Relaxed point defects in IZn3O6 (R3)

Each is one defect in a periodic cell, named by the atoms that it adds and removes. Nearby atoms may have rearranged, and its site needn't be the most stable one. Unless it was free, the lattice is the bulk crystal's, which may come from another functional.

O in place of one Zn atom (I8O49Zn23, charge -2), loosely relaxed in r2SCAN:
80
Lattice="0 0 -10.0299 -9.0763 5.2402 -3.3433 9.0763 5.2402 -3.3433" pbc="T T T"
O 0.313 8.976 -15.617
Zn -1.38 8.409 -14.612
O 2.92 8.042 -14.349
O -3.37 8.488 -13.857
I -9.005 5.26 -13.362
I -0.017 5.293 -13.406
O 3.245 4.541 -12.923
O -5.18 4.745 -12.714
O -1.212 8.916 -12.695
Zn -3.582 5.875 -12.528
Zn 2.228 8.187 -12.437
O 0.293 3.811 -12.294
O 7.756 5.745 -12.274
O -1.493 5.788 -12.34
O 1.051 6.374 -12.279
O 4.501 4.659 -12.113
Zn -1.352 3.079 -11.29
Zn -6.431 5.147 -11.277
Zn -1.118 7.523 -11.301
Zn 2.517 5.266 -11.249
O -5.754 7.097 -11.162
O 3.266 7.117 -11.2
O -3.175 7.278 -11.188
O 3.01 2.681 -10.872
O -3.556 3.757 -10.86
O 0.725 9.149 -10.858
O -1.278 3.57 -9.431
O -6.918 4.877 -9.437
O 2.128 4.863 -9.431
O -0.725 7.315 -9.446
O 4.85 6.261 -9.151
Zn 2.218 2.907 -9.051
O 1.281 0.996 -8.967
Zn -3.154 4.21 -8.96
Zn 5.999 4.509 -9.002
O -4.298 6.376 -8.992
Zn 0.934 8.342 -9.001
O 3.131 8.255 -8.885
I -0.04 5.221 -8.621
Zn -1.187 2.201 -7.955
Zn 3.174 5.793 -8.048
O -3.182 2.257 -7.939
Zn -5.951 5.794 -7.949
Zn -1.937 7.761 -7.934
O -1.137 9.661 -7.845
O -4.696 4.229 -7.691
O 4.486 4.202 -7.748
O 0.672 3.776 -7.61
O -1.675 5.366 -7.645
O 7.455 5.478 -7.598
O 0.843 6.57 -7.607
I -4.508 2.632 -6.732
I 4.561 2.659 -6.683
O 3.057 6.336 -6.225
O -0.752 2.087 -6.088
O -6.008 6.173 -6.088
O -2.363 7.497 -6.087
Zn 0.919 3.134 -5.674
Zn -2.344 5.491 -5.727
Zn 1.357 7.199 -5.732
O 3.114 3.226 -5.627
O 5.758 3.601 -5.588
Zn 6.712 5.511 -5.61
O -3.385 3.541 -5.534
I 0.02 0.06 -5.239
I -4.449 7.845 -5.217
Zn 3.412 5.025 -4.764
Zn -1.967 2.483 -4.576
Zn -5.64 4.874 -4.618
O -1.222 4.398 -4.488
O 1.328 4.708 -4.531
O -3.878 6.083 -4.489
O 5.054 6.236 -4.481
O -0.169 6.769 -4.503
O -7.65 4.543 -4.41
O 0.961 1.466 -4.295
O -2.371 2.239 -2.7
Zn 1.489 1.972 -2.336
I -4.525 2.612 -1.98
O -0.012 1.509 -1.137

O in place of one Zn atom (I8O49Zn23, charge -4), loosely relaxed in r2SCAN:
80
Lattice="0 0 -10.0299 -9.0763 5.2402 -3.3433 9.0763 5.2402 -3.3433" pbc="T T T"
O 0.305 8.911 -15.592
Zn -1.394 8.467 -14.592
O 2.798 7.916 -14.361
O 3.062 4.664 -12.839
O -5.19 4.745 -12.734
O -1.236 8.925 -12.616
Zn -3.53 5.752 -12.548
Zn 2.189 8.223 -12.406
O 0.405 3.621 -12.288
O -1.566 5.487 -12.259
O 7.743 5.667 -12.277
O 4.364 4.662 -12.123
O 0.907 6.919 -11.797
Zn -1.011 7.37 -11.365
Zn -1.292 3.164 -11.348
Zn -6.409 5.132 -11.267
Zn 2.254 5.553 -11.264
O 3.452 7.164 -11.299
O -3.165 7.255 -11.272
O -5.775 7.074 -11.094
O 3.092 2.545 -10.771
O -3.756 3.695 -10.733
O 5.749 3.341 -10.605
O 0.703 9.508 -10.599
I -4.455 7.884 -10.065
O -1.308 3.598 -9.481
O 2.149 4.901 -9.474
O -6.827 4.881 -9.406
O -0.763 7.265 -9.43
O 4.899 6.248 -9.174
Zn 2.281 2.936 -9.037
Zn 6.008 4.495 -8.982
O -4.159 6.376 -9.001
Zn 0.899 8.33 -9.018
O 1.259 0.951 -8.919
Zn -3.145 4.238 -8.944
O 3.129 8.212 -8.933
I -0.023 5.224 -8.667
Zn -1.129 2.168 -8.053
Zn 3.203 5.848 -8.11
Zn -5.882 5.813 -7.954
Zn -1.989 7.744 -7.988
O -3.086 2.336 -7.896
O -1.102 9.6 -7.852
O 4.435 4.157 -7.82
O 0.7 3.701 -7.719
O -4.596 4.297 -7.591
O -1.58 5.334 -7.577
O 7.437 5.606 -7.603
O 0.893 6.544 -7.645
I -4.452 2.649 -6.722
O 3.135 6.372 -6.291
O -0.811 2.015 -6.163
O -2.493 7.612 -6.172
O -6.065 6.147 -6.098
Zn 0.755 3.194 -5.734
O 5.869 3.637 -5.745
Zn 1.277 6.981 -5.71
O 3.273 3.17 -5.551
Zn -2.15 5.64 -5.635
Zn 6.758 5.535 -5.548
O -3.408 3.508 -5.435
I 4.478 7.79 -5.274
I 0.017 0.139 -5.205
I -4.46 7.868 -5.212
O 1.333 4.852 -4.932
Zn 3.354 4.979 -4.761
O -0.489 6.672 -4.657
Zn -5.611 4.876 -4.643
Zn -2.019 2.426 -4.545
O -1.118 4.237 -4.512
O -3.793 6.101 -4.512
O 4.994 6.156 -4.474
O 0.95 1.631 -4.392
O -7.607 4.456 -4.347
I 0.028 5.231 -3.402
I -8.98 5.188 -3.313
O -2.398 2.243 -2.613
Zn 1.466 1.966 -2.357
O -0.016 1.424 -1.103

O in place of one Zn atom (I8O49Zn23, charge +1, atomic moments summing to 0.9 μB), loosely relaxed in r2SCAN:
80
Lattice="0 0 -10.0299 -9.0763 5.2402 -3.3433 9.0763 5.2402 -3.3433" pbc="T T T"
Zn -1.424 8.479 -14.695
O 2.732 8.29 -14.419
O 4.431 6.664 -13.488
I -8.986 5.232 -13.353
O -5.127 4.563 -12.76
O -1.393 8.907 -12.811
O 5.494 6.308 -12.661
O 1.227 6.223 -12.451
Zn -3.472 5.786 -12.424
Zn 2.152 8.166 -12.427
O 0.229 3.739 -12.262
O -1.398 5.833 -12.232
O 7.887 5.671 -12.11
Zn 2.554 5.143 -11.295
Zn -1.075 7.602 -11.27
Zn -1.421 3.052 -11.213
Zn -6.476 5.144 -11.229
O -5.643 6.989 -11.181
O -3.109 7.321 -11.177
O 3.141 7.078 -11.112
O 0.587 8.982 -11.001
O -3.543 3.996 -10.942
O 2.934 2.432 -10.821
O 5.345 3.721 -10.779
I 4.476 7.859 -10.082
I -4.473 7.883 -10.031
O 2.172 4.786 -9.458
O -1.41 3.662 -9.353
O -6.936 4.917 -9.357
O -0.64 7.305 -9.372
Zn 5.917 4.498 -9.051
O 4.768 6.289 -9.102
O 1.354 0.917 -8.982
Zn 2.242 2.857 -9.003
Zn -3.143 4.542 -9.023
O -4.146 6.372 -8.958
Zn 0.994 8.375 -9.045
O 3.181 8.438 -8.891
I 0.068 5.244 -8.629
O -3.289 2.063 -8.254
Zn -1.118 2.255 -7.982
Zn -5.884 5.834 -8.015
Zn 3.139 5.701 -7.879
Zn -1.933 7.735 -7.924
O -4.684 4.143 -7.822
O 4.437 4.164 -7.752
O -1.169 9.656 -7.8
O 0.704 3.698 -7.657
O 7.431 5.505 -7.691
O 1.174 6.496 -7.654
O -1.443 5.537 -7.5
O -5.878 6.366 -6.184
O -0.729 2.037 -6.097
O -2.53 7.557 -6.08
O 3.172 6.178 -5.915
O -3.193 3.436 -5.841
Zn 6.865 5.381 -5.775
Zn 0.937 3.043 -5.731
Zn 1.345 7.063 -5.696
O 0.303 8.856 -5.733
O 3.118 3.056 -5.599
O 5.743 3.648 -5.567
Zn -2.27 5.548 -5.642
I 0.009 0.044 -5.343
O -7.658 4.677 -4.551
Zn -5.65 4.994 -4.622
O -0.274 6.647 -4.566
Zn -2.012 2.394 -4.524
O 1.241 4.558 -4.543
Zn 3.284 4.798 -4.518
O -3.887 6.145 -4.364
O -1.394 4.327 -4.323
O 0.924 1.318 -4.24
I -0.054 5.218 -3.356
O 3.46 4.13 -2.69
O -2.511 2.059 -2.554
Zn 1.384 1.948 -2.33
I 4.461 2.591 -1.875
I -4.64 2.777 -1.883
O -0.073 1.537 -1.029

O in place of one I atom (I7O49Zn24, charge +1, atomic moments summing to 1.8 μB), loosely relaxed in r2SCAN:
80
Lattice="0 0 -10.0299 -9.0763 5.2402 -3.3433 9.0763 5.2402 -3.3433" pbc="T T T"
Zn -1.355 8.465 -14.502
O 3.012 8.119 -14.242
O -5.205 4.552 -12.733
O -1.561 9.059 -12.715
O 1.347 6.092 -12.498
Zn -3.482 5.718 -12.376
Zn 5.459 5.685 -12.389
Zn 2.165 8.091 -12.378
O 0.145 3.718 -12.33
O 7.658 5.738 -12.284
O -1.338 5.93 -12.235
Zn -1.46 3.076 -11.29
Zn 2.573 5.044 -11.328
Zn -1.087 7.822 -11.323
Zn -6.558 5.091 -11.225
O 3.39 6.916 -11.206
O -5.751 6.982 -11.234
O 2.83 2.829 -11.052
O -3.395 3.879 -11.096
O -3.158 7.22 -11.131
O 5.401 3.918 -11.002
O 0.824 8.472 -11.018
I -4.548 7.844 -10.078
I 4.562 7.832 -10.073
O 2.113 4.818 -9.462
O -1.436 3.657 -9.369
O -6.918 4.763 -9.39
O -0.742 7.347 -9.448
Zn 2.194 2.865 -9.068
Zn -3.183 4.561 -9.116
Zn 5.819 4.595 -9.144
Zn 1.016 8.289 -9.09
O 1.222 0.923 -9.003
O -4.293 6.329 -8.981
O 3.138 8.393 -8.986
O 4.806 6.351 -8.918
I 0.004 5.227 -8.717
Zn -5.975 5.67 -7.991
Zn 3.101 5.724 -7.958
Zn -1.999 7.695 -7.957
Zn -1.169 2.258 -7.908
O -4.632 4.057 -7.88
O -3.153 1.897 -7.797
O 4.4 4.124 -7.818
O -1.28 9.629 -7.807
O 0.634 3.747 -7.703
O 1.052 6.534 -7.729
O -1.537 5.577 -7.614
O 8.251 5.649 -7.09
I -0.006 10.468 -6.721
O -0.749 2.149 -6.058
O -5.828 6.271 -6.121
O 3.073 6.265 -6.05
O -2.593 7.445 -6.053
Zn 0.944 2.984 -5.782
Zn -2.348 5.446 -5.762
Zn 1.271 7.081 -5.79
O 3.046 3.113 -5.686
O -3.36 3.62 -5.661
O 0.238 8.904 -5.702
O 5.664 3.587 -5.591
Zn 6.49 5.442 -5.487
I -4.569 7.819 -5.308
I 4.497 7.871 -5.313
Zn 3.226 4.858 -4.658
O 0.155 0.386 -4.572
Zn -1.947 2.495 -4.631
O 1.194 4.547 -4.6
O -7.737 4.645 -4.571
Zn -5.653 4.866 -4.59
O -0.187 6.753 -4.508
O -1.445 4.467 -4.325
O 1.153 1.394 -4.231
O -4.053 6.368 -4.202
O 5.134 6.389 -4.222
I -0.045 5.256 -3.368
O -2.54 2.013 -2.874
O 3.854 4.477 -2.869
Zn 1.359 1.951 -2.29
O -0.159 1.533 -1.083

O in place of one I atom (I7O49Zn24, charge -1, atomic moments summing to 1.8 μB), loosely relaxed in r2SCAN:
80
Lattice="0 0 -10.0299 -9.0763 5.2402 -3.3433 9.0763 5.2402 -3.3433" pbc="T T T"
O 0.232 8.931 -15.669
Zn -1.393 8.34 -14.548
O 2.915 8.045 -14.316
O 3.801 4.621 -12.849
O -1.548 8.931 -12.757
O -5.264 4.67 -12.732
Zn -3.562 5.738 -12.392
Zn 5.427 5.707 -12.404
O 1.302 6.121 -12.449
Zn 2.104 8.13 -12.365
O 0.188 3.72 -12.27
O 7.632 5.774 -12.309
O -1.368 5.887 -12.252
Zn -1.472 3.085 -11.295
Zn 2.6 5.1 -11.322
Zn -1.089 7.762 -11.306
Zn -6.554 5.101 -11.223
O -5.769 7.011 -11.195
O 3.354 7.01 -11.172
O -3.175 7.198 -11.124
O 2.884 2.812 -11.019
O -3.524 3.922 -11.031
O 5.417 3.937 -11.048
O 0.793 8.398 -10.946
I -4.541 7.85 -10.047
O 2.178 4.852 -9.467
O -1.451 3.642 -9.414
O -6.912 4.785 -9.388
O -0.808 7.297 -9.422
Zn 5.872 4.544 -9.152
Zn 2.203 2.891 -9.061
Zn -3.201 4.54 -9.093
Zn 1.036 8.242 -9.052
O 1.204 0.95 -9.002
O 4.857 6.327 -8.956
O -4.297 6.354 -8.934
O 3.177 8.357 -8.899
I 0.002 5.249 -8.721
Zn 3.145 5.714 -7.969
O -3.187 1.952 -7.852
Zn -1.184 2.292 -7.944
Zn -6.042 5.651 -7.943
Zn -1.997 7.71 -7.914
O -4.61 4.132 -7.786
O 4.436 4.11 -7.828
O -1.287 9.624 -7.788
O 0.694 3.776 -7.721
O 1.009 6.571 -7.713
O -1.525 5.484 -7.602
O 7.936 5.664 -7.339
I -4.499 2.615 -6.702
I -0.017 10.462 -6.694
O -0.759 2.174 -6.128
O -6.03 6.179 -6.091
O 3.073 6.187 -6.088
O -2.44 7.444 -6.038
Zn 0.92 2.985 -5.79
O 3.057 3.124 -5.655
Zn -2.33 5.474 -5.707
Zn 1.347 7.12 -5.739
O -3.315 3.587 -5.629
O 5.683 3.619 -5.597
Zn 6.631 5.52 -5.537
I -4.564 7.837 -5.36
I 4.49 7.883 -5.328
O 0.066 0.312 -4.551
Zn -1.891 2.45 -4.619
Zn -5.722 4.909 -4.578
Zn 3.243 4.883 -4.63
O 1.228 4.49 -4.533
O -7.767 4.565 -4.505
O -0.135 6.699 -4.513
O -1.386 4.43 -4.339
O -3.977 6.365 -4.282
O 5.162 6.418 -4.264
O 0.904 1.405 -4.207
I -0.026 5.227 -3.342
O -2.49 2.16 -2.781
Zn 1.369 1.931 -2.271
O -0.163 1.484 -1.12

O in place of one I atom (I7O49Zn24, charge -3), loosely relaxed in r2SCAN:
80
Lattice="0 0 -10.0299 -9.0763 5.2402 -3.3433 9.0763 5.2402 -3.3433" pbc="T T T"
O 0.832 8.902 -15.311
Zn -1.073 8.894 -14.974
O 3.321 7.788 -13.957
O -1.325 8.83 -12.873
O -5.353 4.627 -12.688
O 3.815 4.723 -12.73
O -1.479 5.71 -12.354
Zn 5.481 5.71 -12.398
Zn 2.196 8.173 -12.372
Zn -3.781 5.749 -12.269
O 1.129 6.221 -12.338
O 0.238 3.714 -12.19
O 7.3 5.383 -12.094
I -0.026 10.453 -12.082
Zn -7.023 5.103 -11.543
Zn -1.108 7.471 -11.428
Zn 2.551 5.123 -11.253
O -5.655 7.018 -11.289
Zn -1.42 3.157 -11.228
O -3.148 7.305 -11.223
O 2.789 2.728 -11.07
O -3.425 3.879 -10.966
O 3.101 7.061 -11.007
O 0.591 8.992 -10.971
O 5.122 3.82 -10.623
I -4.537 7.834 -10.052
I 4.434 7.895 -9.983
O -6.998 4.849 -9.494
O -0.836 7.12 -9.538
O 2.107 4.793 -9.384
O -1.347 3.471 -9.301
Zn 2.181 2.855 -9.115
O -4.277 6.269 -9.074
Zn 5.987 4.414 -8.973
Zn 0.621 8.506 -8.964
Zn -3.132 4.215 -8.902
O 4.714 6.383 -8.914
O 3.032 8.504 -8.886
O 0.969 1.472 -8.663
I -0.038 5.325 -8.532
Zn -0.921 1.789 -8.202
O -1 9.387 -8.175
Zn -5.952 5.751 -8.049
Zn 3.098 5.664 -7.9
Zn -2.043 7.733 -7.905
O -3.345 2.064 -7.836
O -4.761 4.125 -7.815
O 4.47 4.181 -7.7
O 7.402 5.423 -7.711
O 0.912 6.81 -7.741
O -1.688 5.572 -7.574
O 0.696 4.262 -7.22
O -0.765 1.997 -6.189
O -5.825 6.241 -6.175
O 3.05 6.188 -6.024
O -2.365 7.647 -5.954
Zn 0.865 3.027 -5.7
Zn 1.391 7.184 -5.741
O 3.051 3.063 -5.648
O -3.437 3.616 -5.577
Zn 6.975 5.508 -5.633
O 5.629 3.527 -5.518
Zn -2.059 5.725 -5.545
I 4.609 7.786 -5.216
Zn -2.051 2.411 -4.689
Zn 3.361 4.848 -4.592
Zn -5.529 4.935 -4.596
O -7.691 4.971 -4.594
O -0.177 6.516 -4.607
O -1.224 4.257 -4.476
O 5.366 6.226 -4.388
O 0.951 1.3 -4.333
O 1.386 4.378 -4.314
O -3.922 6.304 -4.267
I -0.012 5.156 -3.354
O -2.33 2.211 -2.747
Zn 1.483 1.89 -2.456
I 4.552 2.636 -1.872
O -0.103 1.383 -1.318
O 0.31 0.261 -0.581
